Relaxed structures: P63/mmc Ru(0001) on P63/mmc Zr(0001)

13 cells of Ru(0001) on 9 of Zr(0001), with [2-750] along [11-20]; the film is strained by −0.2% and −0.2% in the plane and +0.3% along its normal. The learned potential PET-MAD placed the film on the substrate, for up to three pairs of terminations. DFT then relaxed up to 6 Å on each side of the interface, with the rest of the substrate held and the rest of the film rigid, and the same atoms of each slab alone.

The interface (Ru78Zr45), relaxed in r2SCAN+rVV10:
123
Lattice="9.709 0 0 -4.8545 8.4082 0 0 0 38.4" pbc="T T F"
Zr 1.607 0.934 7.673
Zr 4.843 0.934 7.673
Zr 8.079 0.934 7.673
Zr -0.012 3.737 7.673
Zr 3.225 3.737 7.673
Zr 6.461 3.737 7.673
Zr -1.63 6.539 7.673
Zr 1.607 6.539 7.673
Zr 4.843 6.539 7.673
Zr 0.001 1.866 10.1
Zr 3.237 1.866 10.1
Zr 6.473 1.866 10.1
Zr -1.617 4.669 10.1
Zr 1.619 4.669 10.1
Zr 4.855 4.669 10.1
Zr -3.236 7.472 10.1
Zr 0.001 7.472 10.1
Zr 3.237 7.472 10.1
Zr 1.618 0.934 12.708
Zr 4.854 0.934 12.708
Zr 8.091 0.934 12.708
Zr 0 3.737 12.708
Zr 3.236 3.737 12.708
Zr 6.473 3.737 12.708
Zr -1.618 6.54 12.708
Zr 1.618 6.54 12.708
Zr 4.854 6.54 12.708
Zr -0.018 1.855 15.276
Zr 3.25 1.876 15.28
Zr 6.48 1.863 15.276
Zr -1.642 4.667 15.264
Zr 1.615 4.651 15.283
Zr 4.835 4.679 15.279
Zr -3.237 7.488 15.267
Zr 0.006 7.455 15.269
Zr 3.224 7.484 15.28
Zr 4.861 0.85 17.816
Zr 8.084 0.925 17.841
Zr 1.552 0.956 17.816
Zr 6.477 3.666 17.824
Zr -0.072 3.765 17.819
Zr -1.618 6.54 17.808
Zr 1.667 6.577 17.819
Zr 4.913 6.58 17.814
Zr 3.236 3.731 17.892
Ru -0.132 0.472 20.143
Ru 7.721 2.479 20.136
Ru -1.281 5.038 20.137
Ru -3.133 6.977 20.139
Ru -0.525 7.621 20.135
Ru 2.054 8.275 20.138
Ru 2.541 1.173 20.17
Ru 5.085 1.881 20.151
Ru 0.655 3.05 20.158
Ru 5.774 4.455 20.159
Ru 1.307 5.607 20.162
Ru 3.89 6.301 20.153
Ru 3.211 3.745 20.368
Ru 8.066 0.944 22.235
Ru 5.449 0.309 22.272
Ru 0.972 1.573 22.292
Ru 3.596 2.214 22.345
Ru 6.211 2.893 22.287
Ru -0.887 3.527 22.281
Ru 1.689 4.179 22.349
Ru 4.345 4.845 22.345
Ru -2.758 5.469 22.284
Ru -0.155 6.128 22.282
Ru 2.446 6.768 22.289
Ru 5.067 7.401 22.271
Ru -2.024 8.053 22.278
Ru -0.148 0.506 24.39
Ru 2.462 1.143 24.401
Ru 5.102 1.804 24.397
Ru 7.701 2.446 24.39
Ru 0.594 3.082 24.399
Ru 3.219 3.744 24.418
Ru 5.845 4.39 24.402
Ru -1.262 5.036 24.394
Ru 1.344 5.697 24.401
Ru 3.959 6.346 24.398
Ru -3.133 6.979 24.394
Ru -0.517 7.63 24.39
Ru 2.1 8.276 24.388
Ru 5.45 0.299 26.549
Ru 8.064 0.946 26.549
Ru 0.969 1.593 26.549
Ru 3.583 2.239 26.549
Ru 6.197 2.886 26.549
Ru -0.898 3.533 26.549
Ru 1.716 4.18 26.549
Ru 4.33 4.827 26.549
Ru -2.765 5.473 26.549
Ru -0.151 6.12 26.549
Ru 2.463 6.767 26.549
Ru 5.077 7.414 26.549
Ru -2.018 8.06 26.549
Ru -0.151 0.516 28.703
Ru 2.463 1.163 28.703
Ru 5.077 1.81 28.703
Ru 7.691 2.457 28.703
Ru 0.596 3.103 28.703
Ru 3.21 3.75 28.703
Ru 5.824 4.397 28.703
Ru -1.271 5.044 28.703
Ru 1.343 5.69 28.703
Ru 3.957 6.337 28.703
Ru -3.138 6.984 28.703
Ru -0.524 7.631 28.703
Ru 2.09 8.277 28.703
Ru 5.452 0.299 30.758
Ru 8.066 0.946 30.758
Ru 0.971 1.593 30.758
Ru 3.585 2.24 30.758
Ru 6.199 2.887 30.758
Ru -0.896 3.533 30.758
Ru 1.718 4.18 30.758
Ru 4.332 4.827 30.758
Ru -2.763 5.474 30.758
Ru -0.149 6.12 30.758
Ru 2.465 6.767 30.758
Ru 5.079 7.414 30.758
Ru -2.016 8.061 30.758

The strained slab of P63/mmc Ru(0001) alone (Ru78), relaxed in r2SCAN+rVV10:
78
Lattice="9.709 0 0 -4.8545 8.4082 0 0 0 24" pbc="T T F"
Ru -0.142 0.509 6.738
Ru 2.471 1.156 6.738
Ru 5.085 1.803 6.738
Ru 7.699 2.45 6.738
Ru 0.604 3.097 6.738
Ru 3.218 3.743 6.738
Ru 5.832 4.39 6.738
Ru -1.263 5.037 6.738
Ru 1.351 5.684 6.738
Ru 3.965 6.33 6.738
Ru -3.13 6.977 6.738
Ru -0.516 7.624 6.738
Ru 2.098 8.271 6.738
Ru 5.452 0.297 8.782
Ru 8.066 0.944 8.782
Ru 0.971 1.591 8.782
Ru 3.585 2.237 8.782
Ru 6.199 2.884 8.782
Ru -0.896 3.531 8.782
Ru 1.718 4.178 8.782
Ru 4.331 4.825 8.782
Ru -2.764 5.471 8.782
Ru -0.15 6.118 8.782
Ru 2.464 6.765 8.782
Ru 5.078 7.412 8.782
Ru -2.017 8.059 8.782
Ru -0.138 0.506 10.909
Ru 2.476 1.153 10.909
Ru 5.09 1.8 10.909
Ru 7.704 2.446 10.909
Ru 0.609 3.093 10.909
Ru 3.223 3.74 10.909
Ru 5.837 4.387 10.909
Ru -1.258 5.033 10.909
Ru 1.356 5.68 10.909
Ru 3.97 6.327 10.909
Ru -3.125 6.974 10.909
Ru -0.511 7.621 10.909
Ru 2.102 8.267 10.909
Ru 5.45 0.294 13.059
Ru 8.064 0.941 13.059
Ru 0.969 1.587 13.059
Ru 3.583 2.234 13.059
Ru 6.197 2.881 13.059
Ru -0.898 3.528 13.059
Ru 1.716 4.175 13.059
Ru 4.33 4.821 13.059
Ru -2.765 5.468 13.059
Ru -0.151 6.115 13.059
Ru 2.463 6.762 13.059
Ru 5.077 7.408 13.059
Ru -2.018 8.055 13.059
Ru -0.151 0.511 15.213
Ru 2.463 1.158 15.213
Ru 5.077 1.804 15.213
Ru 7.691 2.451 15.213
Ru 0.596 3.098 15.213
Ru 3.21 3.745 15.213
Ru 5.824 4.392 15.213
Ru -1.271 5.038 15.213
Ru 1.343 5.685 15.213
Ru 3.957 6.332 15.213
Ru -3.138 6.979 15.213
Ru -0.524 7.626 15.213
Ru 2.09 8.272 15.213
Ru 5.452 0.294 17.267
Ru 8.066 0.941 17.267
Ru 0.971 1.588 17.267
Ru 3.585 2.235 17.267
Ru 6.199 2.881 17.267
Ru -0.896 3.528 17.267
Ru 1.718 4.175 17.267
Ru 4.332 4.822 17.267
Ru -2.763 5.469 17.267
Ru -0.149 6.115 17.267
Ru 2.465 6.762 17.267
Ru 5.079 7.409 17.267
Ru -2.016 8.056 17.267
